Relaxed crystal structures

Al5P3Se3 (Pmm2), relaxed in HSE06:
{"group": "Pmm2", "cell": {"a": 3.866, "b": 11.598, "c": 5.53}, "sites": [["Al", "1a", 0, 0, 0], ["Al", "2g", 0, 0.3379, 0.0051], ["Al", "2h", 0.5, 0.1642, 0.4965], ["P", "1c", 0.5, 0, 0.7499], ["P", "2g", 0, 0.1679, 0.2482], ["Se", "1b", 0, 0.5, 0.2512], ["Se", "2h", 0.5, 0.3387, 0.7344]]}

Al5P3Se3 (Cm), relaxed in HSE06:
{"group": "Cm", "cell": {"a": 6.702, "b": 11.637, "c": 6.697, "beta": 109.33}, "sites": [["Al", "4b", 0, 0.3435, 0], ["Al", "4b", 0.0107, 0.1696, 0.4943], ["Al", "2a", 0.4984, 0, 0.4715], ["P", "2a", 0.355, 0, 0.1087], ["P", "4b", 0.386, 0.1653, 0.6216], ["Se", "4b", 0.3861, 0.3373, 0.1125], ["Se", "2a", 0.886, 0, 0.6293]]}
